Relaxed structures from a DFT study of interstitial O at the 1/2⟨110⟩ edge dislocation in Rh (Fm-3m)

They can include metastable forms and reference structures, such as a clean host or a free molecule. Learned potentials proposed many of the starting structures, and made any amorphous part.

The defect in the dipole's cell (ORh744), relaxed in PBEsol with the first 498 atoms held:
745
Lattice="41.6992 0 0 0.0692 26.1953 2.3156 0 0 9.2623" pbc="T T T"
Rh 36.153 1.019 0.745
Rh 38.925 1.153 0.724
Rh 0.006 1.285 0.7
Rh 11.214 1.309 0.691
Rh 2.791 1.379 0.671
Rh 5.601 1.407 0.656
Rh 8.422 1.389 0.664
Rh 22.491 7.32 0.716
Rh 25.157 7.276 0.715
Rh 27.825 7.275 0.715
Rh 30.493 7.317 0.715
Rh 19.832 7.403 0.717
Rh 33.156 7.396 0.716
Rh 17.188 7.516 0.725
Rh 35.806 7.503 0.72
Rh 38.43 7.634 0.739
Rh 30.628 0.792 0.788
Rh 33.389 0.894 0.767
Rh 14.578 7.658 0.751
Rh 12.017 7.824 0.811
Rh 41.007 7.792 0.788
Rh 1.848 7.905 0.868
Rh 4.384 7.889 0.949
Rh 9.481 7.899 0.9
Rh 6.939 7.875 0.963
Rh 7.033 3.547 1.344
Rh 12.718 3.399 1.441
Rh 1.308 3.503 1.411
Rh 9.903 3.521 1.391
Rh 4.162 3.551 1.354
Rh 29.216 2.93 1.529
Rh 31.953 3.004 1.519
Rh 34.696 3.109 1.502
Rh 37.447 3.234 1.481
Rh 40.213 3.371 1.452
Rh 21.224 9.548 1.485
Rh 23.859 9.484 1.477
Rh 26.498 9.463 1.474
Rh 29.138 9.481 1.477
Rh 31.776 9.541 1.483
Rh 18.597 9.649 1.496
Rh 34.407 9.638 1.492
Rh 15.987 9.783 1.515
Rh 37.022 9.764 1.509
Rh 13.395 9.936 1.548
Rh 39.62 9.91 1.537
Rh 31.661 16.115 1.47
Rh 34.248 16.243 1.51
Rh 36.844 16.389 1.54
Rh 0.509 10.043 1.577
Rh 3.093 10.103 1.615
Rh 5.663 10.103 1.632
Rh 8.229 10.099 1.623
Rh 10.809 10.058 1.59
Rh 39.457 16.518 1.558
Rh 0.388 16.619 1.567
Rh 10.941 16.633 1.568
Rh 3.026 16.684 1.574
Rh 5.665 16.708 1.577
Rh 8.304 16.691 1.575
Rh 5.607 5.671 1.94
Rh 2.731 5.662 2.002
Rh 8.459 5.662 1.965
Rh 11.401 5.601 2.108
Rh 16.992 5.339 2.244
Rh 35.967 5.327 2.25
Rh 14.24 5.472 2.208
Rh 38.702 5.452 2.223
Rh 41.498 5.583 2.156
Rh 27.812 11.662 2.229
Rh 30.432 11.698 2.241
Rh 7.062 25.436 2.25
Rh 25.132 5.09 2.277
Rh 27.836 5.09 2.277
Rh 30.541 5.136 2.273
Rh 33.25 5.219 2.264
Rh 33.052 11.78 2.257
Rh 35.662 11.901 2.276
Rh 38.263 12.043 2.299
Rh 14.754 12.065 2.305
Rh 12.157 12.201 2.336
Rh 40.862 12.181 2.328
Rh 32.866 18.359 2.256
Rh 35.438 18.519 2.309
Rh 38.056 18.652 2.33
Rh 1.667 18.846 2.336
Rh 40.704 18.763 2.335
Rh 4.334 18.893 2.336
Rh 7.002 18.897 2.336
Rh 9.669 18.858 2.336
Rh 34.92 25 2.33
Rh 37.693 25.135 2.309
Rh 40.458 25.262 2.287
Rh 1.52 25.368 2.266
Rh 4.286 25.429 2.251
Rh 9.834 25.385 2.261
Rh 1.765 12.274 2.36
Rh 4.365 12.309 2.383
Rh 6.959 12.308 2.386
Rh 9.555 12.281 2.368
Rh 32.139 24.871 2.355
Rh 37.538 1.086 3.05
Rh 40.314 1.221 3.028
Rh 1.398 1.339 3
Rh 4.191 1.401 2.976
Rh 7.014 1.404 2.972
Rh 9.82 1.358 2.991
Rh 23.824 7.293 3.031
Rh 26.491 7.27 3.03
Rh 29.16 7.291 3.031
Rh 21.16 7.357 3.032
Rh 31.826 7.352 3.031
Rh 34.484 7.447 3.033
Rh 18.507 7.456 3.035
Rh 15.878 7.583 3.05
Rh 37.122 7.566 3.042
Rh 29.102 13.869 2.991
Rh 31.704 13.924 3.019
Rh 34.305 14.039 3.05
Rh 32.009 0.839 3.093
Rh 34.77 0.955 3.071
Rh 13.291 7.742 3.093
Rh 39.725 7.71 3.074
Rh 0.58 7.864 3.14
Rh 36.904 14.182 3.078
Rh 39.507 14.319 3.099
Rh 0.423 14.427 3.116
Rh 10.9 14.44 3.12
Rh 3.044 14.491 3.131
Rh 5.663 14.512 3.139
Rh 8.281 14.496 3.134
Rh 36.52 20.767 3.131
Rh 39.245 20.887 3.111
Rh 0.26 20.987 3.099
Rh 2.967 21.057 3.092
Rh 5.671 21.086 3.089
Rh 8.376 21.067 3.091
Rh 3.115 7.908 3.229
Rh 10.748 7.88 3.169
Rh 33.753 20.635 3.176
Rh 5.66 7.875 3.282
Rh 8.213 7.888 3.255
Rh 2.727 3.541 3.696
Rh 5.598 3.55 3.658
Rh 8.47 3.543 3.677
Rh 11.318 3.47 3.736
Rh 30.584 2.962 3.841
Rh 33.324 3.054 3.827
Rh 36.07 3.17 3.808
Rh 14.108 3.325 3.774
Rh 38.828 3.302 3.783
Rh 41.604 3.441 3.75
Rh 22.541 9.511 3.796
Rh 25.179 9.468 3.791
Rh 27.818 9.467 3.79
Rh 30.457 9.506 3.795
Rh 19.909 9.594 3.805
Rh 33.093 9.586 3.803
Rh 17.29 9.713 3.82
Rh 35.717 9.698 3.815
Rh 38.323 9.835 3.837
Rh 14.689 9.859 3.846
Rh 32.954 16.171 3.806
Rh 35.545 16.317 3.842
Rh 1.567 23.199 3.843
Rh 9.782 23.215 3.841
Rh 4.304 23.256 3.836
Rh 7.043 23.263 3.835
Rh 12.102 10.006 3.884
Rh 40.914 9.983 3.872
Rh 1.802 10.084 3.913
Rh 4.38 10.106 3.942
Rh 6.945 10.101 3.946
Rh 9.517 10.087 3.924
Rh 38.149 16.457 3.866
Rh 40.77 16.573 3.879
Rh 1.706 16.656 3.886
Rh 4.346 16.701 3.892
Rh 6.985 16.704 3.892
Rh 9.623 16.667 3.887
Rh 32.239 22.713 3.938
Rh 35.018 22.852 3.903
Rh 37.778 22.985 3.877
Rh 40.526 23.104 3.858
Rh 9.921 5.642 4.338
Rh 4.181 5.672 4.271
Rh 7.027 5.668 4.258
Rh 1.252 5.631 4.398
Rh 15.623 5.404 4.545
Rh 12.839 5.542 4.488
Rh 40.089 5.519 4.515
Rh 26.503 11.659 4.543
Rh 31.596 18.293 4.532
Rh 26.484 5.084 4.593
Rh 29.188 5.107 4.591
Rh 31.895 5.173 4.585
Rh 34.607 5.27 4.573
Rh 37.33 5.388 4.554
Rh 29.122 11.675 4.55
Rh 31.743 11.733 4.564
Rh 34.359 11.836 4.581
Rh 36.964 11.971 4.602
Rh 13.456 12.138 4.636
Rh 39.562 12.115 4.629
Rh 34.145 18.441 4.602
Rh 36.742 18.589 4.638
Rh 39.378 18.711 4.65
Rh 36.308 25.068 4.635
Rh 39.076 25.2 4.614
Rh 0.14 25.319 4.592
Rh 11.216 25.34 4.587
Rh 2.901 25.405 4.573
Rh 5.673 25.44 4.565
Rh 8.449 25.417 4.569
Rh 0.464 12.235 4.659
Rh 10.856 12.248 4.668
Rh 3.066 12.298 4.689
Rh 5.662 12.311 4.703
Rh 8.256 12.3 4.695
Rh 0.334 18.808 4.651
Rh 3 18.874 4.652
Rh 5.669 18.9 4.652
Rh 8.336 18.883 4.652
Rh 33.53 24.933 4.658
Rh 0.006 1.285 5.331
Rh 11.214 1.309 5.322
Rh 2.791 1.379 5.302
Rh 5.601 1.407 5.287
Rh 8.422 1.389 5.295
Rh 22.491 7.32 5.347
Rh 25.157 7.276 5.346
Rh 27.825 7.275 5.346
Rh 30.493 7.317 5.347
Rh 19.832 7.403 5.348
Rh 33.156 7.396 5.347
Rh 30.403 13.889 5.319
Rh 30.628 0.792 5.419
Rh 33.389 0.894 5.398
Rh 36.153 1.019 5.376
Rh 38.925 1.153 5.355
Rh 17.188 7.516 5.356
Rh 35.806 7.503 5.351
Rh 38.43 7.634 5.37
Rh 14.578 7.658 5.382
Rh 12.017 7.824 5.443
Rh 41.007 7.792 5.419
Rh 33.005 13.975 5.351
Rh 35.604 14.11 5.38
Rh 38.204 14.253 5.405
Rh 12.208 14.394 5.427
Rh 40.813 14.378 5.423
Rh 1.733 14.465 5.44
Rh 9.59 14.474 5.443
Rh 37.885 20.829 5.435
Rh 40.603 20.94 5.42
Rh 1.614 21.026 5.41
Rh 9.729 21.04 5.409
Rh 4.32 21.077 5.406
Rh 7.023 21.083 5.405
Rh 1.848 7.905 5.5
Rh 9.481 7.899 5.531
Rh 4.354 14.506 5.452
Rh 6.972 14.509 5.454
Rh 32.336 20.574 5.542
Rh 35.145 20.702 5.464
Rh 4.384 7.889 5.58
Rh 6.939 7.875 5.594
Rh 1.308 3.503 6.042
Rh 7.033 3.547 5.975
Rh 9.903 3.521 6.022
Rh 4.162 3.551 5.985
Rh 34.696 3.109 6.133
Rh 37.447 3.234 6.112
Rh 12.718 3.399 6.072
Rh 40.213 3.371 6.083
Rh 21.224 9.548 6.116
Rh 23.859 9.484 6.108
Rh 26.498 9.463 6.105
Rh 29.138 9.481 6.108
Rh 31.776 9.541 6.114
Rh 18.597 9.649 6.127
Rh 34.407 9.638 6.123
Rh 15.987 9.783 6.147
Rh 37.022 9.764 6.14
Rh 31.661 16.115 6.101
Rh 34.248 16.243 6.141
Rh 5.673 23.266 6.15
Rh 29.216 2.93 6.161
Rh 31.953 3.004 6.15
Rh 13.395 9.936 6.179
Rh 39.62 9.91 6.169
Rh 0.509 10.043 6.208
Rh 3.093 10.103 6.246
Rh 10.809 10.058 6.221
Rh 36.844 16.389 6.171
Rh 39.457 16.518 6.189
Rh 0.388 16.619 6.198
Rh 10.941 16.633 6.199
Rh 3.026 16.684 6.205
Rh 5.665 16.708 6.208
Rh 8.304 16.691 6.206
Rh 33.633 22.782 6.235
Rh 36.4 22.92 6.205
Rh 39.153 23.047 6.183
Rh 0.198 23.155 6.166
Rh 2.935 23.233 6.154
Rh 8.413 23.245 6.153
Rh 5.663 10.103 6.263
Rh 8.229 10.099 6.254
Rh 2.731 5.662 6.633
Rh 5.607 5.671 6.571
Rh 8.459 5.662 6.597
Rh 11.401 5.601 6.739
Rh 14.24 5.472 6.839
Rh 41.498 5.583 6.787
Rh 25.132 5.09 6.908
Rh 27.836 5.09 6.908
Rh 30.541 5.136 6.904
Rh 33.25 5.219 6.895
Rh 16.992 5.339 6.875
Rh 35.967 5.327 6.881
Rh 38.702 5.452 6.854
Rh 27.812 11.662 6.861
Rh 30.432 11.698 6.872
Rh 33.052 11.78 6.888
Rh 35.662 11.901 6.907
Rh 38.263 12.043 6.93
Rh 14.754 12.065 6.936
Rh 32.866 18.359 6.887
Rh 35.438 18.519 6.94
Rh 37.693 25.135 6.94
Rh 40.458 25.262 6.919
Rh 1.52 25.368 6.897
Rh 4.286 25.429 6.883
Rh 7.062 25.436 6.881
Rh 9.834 25.385 6.892
Rh 12.157 12.201 6.967
Rh 40.862 12.181 6.959
Rh 1.765 12.274 6.991
Rh 4.365 12.309 7.014
Rh 6.959 12.308 7.017
Rh 9.555 12.281 6.999
Rh 38.056 18.652 6.961
Rh 1.667 18.846 6.967
Rh 40.704 18.763 6.967
Rh 4.334 18.893 6.967
Rh 7.002 18.897 6.967
Rh 9.669 18.858 6.967
Rh 32.139 24.871 6.986
Rh 34.92 25 6.961
Rh 1.398 1.339 7.631
Rh 4.191 1.401 7.607
Rh 7.014 1.404 7.603
Rh 9.82 1.358 7.622
Rh 29.102 13.869 7.622
Rh 31.704 13.924 7.65
Rh 32.009 0.839 7.724
Rh 34.77 0.955 7.702
Rh 37.538 1.086 7.681
Rh 40.314 1.221 7.659
Rh 23.824 7.293 7.662
Rh 26.491 7.27 7.661
Rh 29.16 7.291 7.662
Rh 21.16 7.357 7.663
Rh 31.826 7.352 7.662
Rh 34.484 7.447 7.663
Rh 18.507 7.456 7.666
Rh 15.878 7.583 7.681
Rh 37.122 7.566 7.673
Rh 13.291 7.742 7.723
Rh 39.725 7.71 7.705
Rh 34.305 14.039 7.682
Rh 36.904 14.182 7.709
Rh 39.507 14.319 7.73
Rh 0.423 14.427 7.747
Rh 39.245 20.887 7.742
Rh 0.26 20.987 7.73
Rh 2.967 21.057 7.723
Rh 5.671 21.086 7.721
Rh 8.376 21.067 7.722
Rh 0.58 7.864 7.771
Rh 10.748 7.88 7.8
Rh 10.9 14.44 7.751
Rh 3.044 14.491 7.762
Rh 5.663 14.512 7.77
Rh 8.281 14.496 7.765
Rh 33.753 20.635 7.808
Rh 36.52 20.767 7.763
Rh 3.115 7.909 7.86
Rh 5.66 7.875 7.913
Rh 8.213 7.888 7.885
Rh 2.727 3.541 8.327
Rh 5.598 3.55 8.288
Rh 8.47 3.543 8.308
Rh 36.07 3.17 8.439
Rh 14.108 3.325 8.405
Rh 38.828 3.302 8.414
Rh 41.604 3.441 8.381
Rh 11.318 3.469 8.366
Rh 22.541 9.511 8.427
Rh 25.179 9.468 8.421
Rh 27.818 9.467 8.421
Rh 30.457 9.506 8.426
Rh 19.909 9.594 8.436
Rh 33.093 9.586 8.434
Rh 35.717 9.698 8.446
Rh 32.954 16.171 8.437
Rh 30.584 2.962 8.472
Rh 33.324 3.054 8.457
Rh 17.29 9.713 8.451
Rh 38.323 9.835 8.468
Rh 14.689 9.859 8.477
Rh 12.102 10.006 8.515
Rh 40.914 9.983 8.503
Rh 1.802 10.084 8.544
Rh 35.545 16.317 8.473
Rh 38.149 16.457 8.497
Rh 40.77 16.573 8.51
Rh 1.706 16.656 8.517
Rh 4.346 16.701 8.523
Rh 6.985 16.704 8.523
Rh 9.623 16.667 8.518
Rh 35.018 22.852 8.534
Rh 37.778 22.985 8.508
Rh 40.526 23.104 8.489
Rh 1.567 23.199 8.474
Rh 9.782 23.215 8.472
Rh 4.304 23.256 8.467
Rh 7.043 23.263 8.466
Rh 4.38 10.106 8.573
Rh 6.945 10.101 8.577
Rh 9.517 10.087 8.555
Rh 32.239 22.713 8.569
Rh 4.181 5.672 8.902
Rh 7.027 5.668 8.889
Rh 1.251 5.631 9.029
Rh 9.921 5.642 8.969
Rh 12.839 5.542 9.119
Rh 40.089 5.519 9.145
Rh 26.484 5.084 9.224
Rh 29.188 5.107 9.222
Rh 31.895 5.173 9.216
Rh 34.607 5.27 9.204
Rh 15.623 5.404 9.176
Rh 37.33 5.388 9.185
Rh 26.503 11.659 9.174
Rh 29.122 11.675 9.181
Rh 31.743 11.733 9.195
Rh 34.359 11.836 9.212
Rh 36.964 11.971 9.233
Rh 31.596 18.293 9.163
Rh 34.145 18.441 9.233
Rh 39.076 25.2 9.245
Rh 0.14 25.319 9.223
Rh 11.216 25.34 9.218
Rh 2.901 25.405 9.204
Rh 5.673 25.44 9.196
Rh 8.449 25.417 9.2
Rh 13.456 12.138 9.266
Rh 39.562 12.115 9.259
Rh 0.464 12.235 9.29
Rh 10.856 12.248 9.299
Rh 3.066 12.298 9.32
Rh 5.662 12.311 9.334
Rh 8.256 12.3 9.326
Rh 36.742 18.589 9.269
Rh 39.378 18.711 9.28
Rh 0.334 18.808 9.282
Rh 3 18.874 9.282
Rh 5.669 18.9 9.283
Rh 8.336 18.883 9.282
Rh 33.53 24.933 9.288
Rh 36.308 25.068 9.266
Rh 30.403 13.889 9.95
Rh 33.005 13.975 9.982
Rh 35.604 14.11 10.011
Rh 38.204 14.253 10.035
Rh 1.614 21.026 10.041
Rh 9.729 21.04 10.04
Rh 4.32 21.078 10.036
Rh 7.023 21.083 10.036
Rh 12.208 14.394 10.057
Rh 40.813 14.378 10.054
Rh 1.733 14.465 10.071
Rh 4.354 14.506 10.083
Rh 6.972 14.509 10.085
Rh 9.59 14.474 10.074
Rh 35.145 20.702 10.095
Rh 37.885 20.829 10.066
Rh 40.603 20.94 10.051
Rh 32.336 20.574 10.173
Rh 36.4 22.92 10.836
Rh 39.153 23.047 10.813
Rh 0.198 23.155 10.796
Rh 2.935 23.233 10.785
Rh 8.413 23.245 10.784
Rh 5.673 23.266 10.781
Rh 33.633 22.782 10.866
Rh 16.78 1.035 0.732
Rh 13.997 1.18 0.715
Rh 25.089 0.732 0.795
Rh 22.321 0.781 0.775
Rh 27.874 0.75 0.804
Rh 19.554 0.891 0.75
Rh 23.936 16.071 1.442
Rh 26.506 16.06 1.425
Rh 29.078 16.058 1.437
Rh 23.739 2.925 1.524
Rh 26.476 2.905 1.529
Rh 21.002 2.999 1.51
Rh 18.256 3.116 1.492
Rh 15.495 3.253 1.471
Rh 21.359 16.118 1.473
Rh 18.771 16.251 1.508
Rh 16.176 16.403 1.538
Rh 13.566 16.533 1.555
Rh 25.245 18.282 2.118
Rh 27.796 18.266 2.119
Rh 22.574 11.703 2.243
Rh 25.194 11.662 2.23
Rh 22.689 18.288 2.172
Rh 30.329 18.256 2.181
Rh 22.426 5.134 2.27
Rh 19.716 5.221 2.259
Rh 19.957 11.787 2.26
Rh 17.351 11.915 2.279
Rh 20.152 18.356 2.255
Rh 17.581 18.532 2.301
Rh 14.963 18.666 2.321
Rh 12.323 18.778 2.33
Rh 20.945 24.855 2.334
Rh 18.139 25.012 2.309
Rh 15.357 25.16 2.297
Rh 12.593 25.288 2.28
Rh 23.739 24.765 2.368
Rh 26.585 24.784 2.406
Rh 29.373 24.797 2.388
Rh 15.388 1.109 3.04
Rh 12.604 1.249 3.02
Rh 21.309 13.933 3.021
Rh 23.91 13.87 2.996
Rh 26.505 13.856 2.983
Rh 26.482 0.736 3.115
Rh 20.937 0.83 3.075
Rh 23.706 0.75 3.104
Rh 29.256 0.768 3.113
Rh 18.163 0.967 3.058
Rh 18.709 14.051 3.053
Rh 16.113 14.196 3.077
Rh 13.512 14.335 3.099
Rh 19.227 20.643 3.123
Rh 16.478 20.783 3.101
Rh 13.778 20.905 3.099
Rh 11.076 21.003 3.094
Rh 30.89 20.529 3.3
Rh 22.235 20.534 3.39
Rh 28.017 20.493 3.419
Rh 25.225 20.496 3.469
Rh 25.224 16.065 3.746
Rh 27.791 16.056 3.744
Rh 25.108 2.909 3.844
Rh 27.848 2.915 3.846
Rh 22.37 2.955 3.834
Rh 19.631 3.054 3.817
Rh 16.876 3.184 3.798
Rh 22.651 16.086 3.77
Rh 30.369 16.077 3.768
Rh 20.063 16.177 3.808
Rh 17.474 16.333 3.839
Rh 14.872 16.47 3.862
Rh 12.254 16.586 3.877
Rh 20.805 22.708 3.908
Rh 18.009 22.871 3.868
Rh 15.251 23.01 3.86
Rh 12.514 23.126 3.851
Rh 23.732 22.612 3.983
Rh 26.615 22.633 4.035
Rh 29.437 22.636 3.996
Rh 23.96 18.285 4.442
Rh 26.518 18.283 4.42
Rh 21.427 18.294 4.54
Rh 29.064 18.252 4.462
Rh 23.779 5.105 4.589
Rh 21.072 5.174 4.581
Rh 18.357 5.277 4.567
Rh 21.266 11.739 4.567
Rh 23.885 11.677 4.552
Rh 18.652 11.847 4.584
Rh 16.051 11.987 4.606
Rh 18.874 18.463 4.594
Rh 16.27 18.599 4.626
Rh 13.643 18.725 4.642
Rh 10.995 18.821 4.648
Rh 19.532 24.939 4.632
Rh 16.743 25.09 4.618
Rh 13.974 25.227 4.603
Rh 22.337 24.803 4.666
Rh 25.156 24.767 4.704
Rh 27.979 24.784 4.713
Rh 30.761 24.828 4.688
Rh 13.996 1.181 5.347
Rh 22.609 13.895 5.32
Rh 25.208 13.861 5.302
Rh 27.803 13.857 5.301
Rh 25.093 0.736 5.427
Rh 27.872 0.749 5.432
Rh 22.317 0.776 5.407
Rh 19.551 0.892 5.386
Rh 16.771 1.042 5.367
Rh 20.008 13.98 5.352
Rh 17.411 14.125 5.381
Rh 14.814 14.267 5.404
Rh 20.442 20.537 5.429
Rh 17.78 20.712 5.41
Rh 15.111 20.845 5.418
Rh 12.418 20.958 5.412
Rh 29.441 20.504 5.689
Rh 23.839 20.488 5.754
Rh 26.633 20.493 5.762
Rh 21.002 2.998 6.141
Rh 18.256 3.115 6.123
Rh 15.492 3.257 6.104
Rh 21.356 16.122 6.106
Rh 23.94 16.066 6.069
Rh 26.507 16.061 6.057
Rh 29.079 16.059 6.068
Rh 18.765 16.241 6.136
Rh 23.739 2.924 6.155
Rh 26.479 2.908 6.162
Rh 16.173 16.403 6.168
Rh 13.565 16.532 6.186
Rh 22.384 22.685 6.223
Rh 19.29 22.823 6.181
Rh 16.604 22.946 6.187
Rh 13.878 23.072 6.171
Rh 11.142 23.176 6.16
Rh 25.205 22.629 6.34
Rh 28.027 22.634 6.336
Rh 30.848 22.663 6.28
Rh 25.241 18.291 6.739
Rh 22.692 18.268 6.793
Rh 27.794 18.264 6.75
Rh 30.329 18.257 6.812
Rh 22.426 5.134 6.901
Rh 19.716 5.222 6.89
Rh 22.575 11.703 6.874
Rh 25.194 11.661 6.862
Rh 19.958 11.787 6.891
Rh 17.35 11.913 6.909
Rh 20.144 18.346 6.886
Rh 17.573 18.531 6.931
Rh 20.92 24.866 6.95
Rh 15.351 25.164 6.928
Rh 12.592 25.288 6.91
Rh 14.959 18.664 6.954
Rh 12.322 18.778 6.962
Rh 23.76 24.78 7.02
Rh 26.579 24.78 7.029
Rh 29.373 24.797 7.018
Rh 18.123 25.025 6.952
O 21.317 21.274 7.154
Rh 23.912 13.87 7.624
Rh 26.506 13.853 7.614
Rh 23.695 0.74 7.733
Rh 20.937 0.825 7.711
Rh 29.256 0.769 7.744
Rh 18.169 0.961 7.689
Rh 15.387 1.11 7.673
Rh 12.604 1.25 7.651
Rh 21.309 13.929 7.652
Rh 18.709 14.045 7.682
Rh 16.113 14.199 7.709
Rh 13.512 14.336 7.731
Rh 16.454 20.784 7.738
Rh 13.769 20.905 7.73
Rh 11.071 21.004 7.725
Rh 26.489 0.743 7.75
Rh 19.097 20.615 7.758
Rh 30.904 20.53 7.927
Rh 25.27 20.495 8.094
Rh 28.031 20.491 8.051
Rh 22.638 20.355 8.231
Rh 19.631 3.054 8.447
Rh 16.877 3.184 8.43
Rh 22.651 16.072 8.402
Rh 25.223 16.061 8.374
Rh 27.792 16.055 8.375
Rh 30.37 16.076 8.399
Rh 20.06 16.17 8.437
Rh 25.106 2.907 8.474
Rh 27.849 2.917 8.478
Rh 22.371 2.956 8.463
Rh 17.472 16.328 8.47
Rh 14.872 16.471 8.494
Rh 12.253 16.587 8.508
Rh 20.76 22.69 8.537
Rh 17.975 22.877 8.526
Rh 15.244 23.011 8.495
Rh 12.511 23.126 8.481
Rh 29.443 22.636 8.627
Rh 23.824 22.648 8.673
Rh 26.625 22.641 8.661
Rh 29.065 18.25 9.093
Rh 23.975 18.276 9.102
Rh 26.526 18.277 9.054
Rh 23.779 5.106 9.22
Rh 21.072 5.174 9.212
Rh 18.358 5.276 9.198
Rh 21.265 11.739 9.198
Rh 23.885 11.677 9.182
Rh 18.652 11.847 9.215
Rh 16.051 11.988 9.237
Rh 21.414 18.274 9.159
Rh 18.877 18.447 9.231
Rh 13.972 25.227 9.236
Rh 16.277 18.601 9.264
Rh 13.645 18.725 9.274
Rh 10.996 18.822 9.28
Rh 22.331 24.777 9.295
Rh 27.984 24.785 9.345
Rh 30.762 24.828 9.32
Rh 19.545 24.918 9.264
Rh 16.739 25.094 9.256
Rh 25.186 24.789 9.352
Rh 25.208 13.862 9.934
Rh 27.803 13.856 9.932
Rh 22.611 13.893 9.954
Rh 20.008 13.98 9.984
Rh 17.412 14.124 10.013
Rh 14.815 14.27 10.036
Rh 12.426 20.958 10.042
Rh 17.845 20.715 10.063
Rh 15.127 20.846 10.051
Rh 20.666 20.546 10.157
Rh 29.44 20.502 10.318
Rh 26.619 20.494 10.396
Rh 23.86 20.504 10.471
Rh 19.415 22.776 10.832
Rh 16.626 22.942 10.821
Rh 13.883 23.071 10.803
Rh 11.147 23.175 10.791
Rh 22.257 22.602 10.903
Rh 30.847 22.662 10.911
Rh 25.214 22.646 10.993
Rh 28.025 22.633 10.968
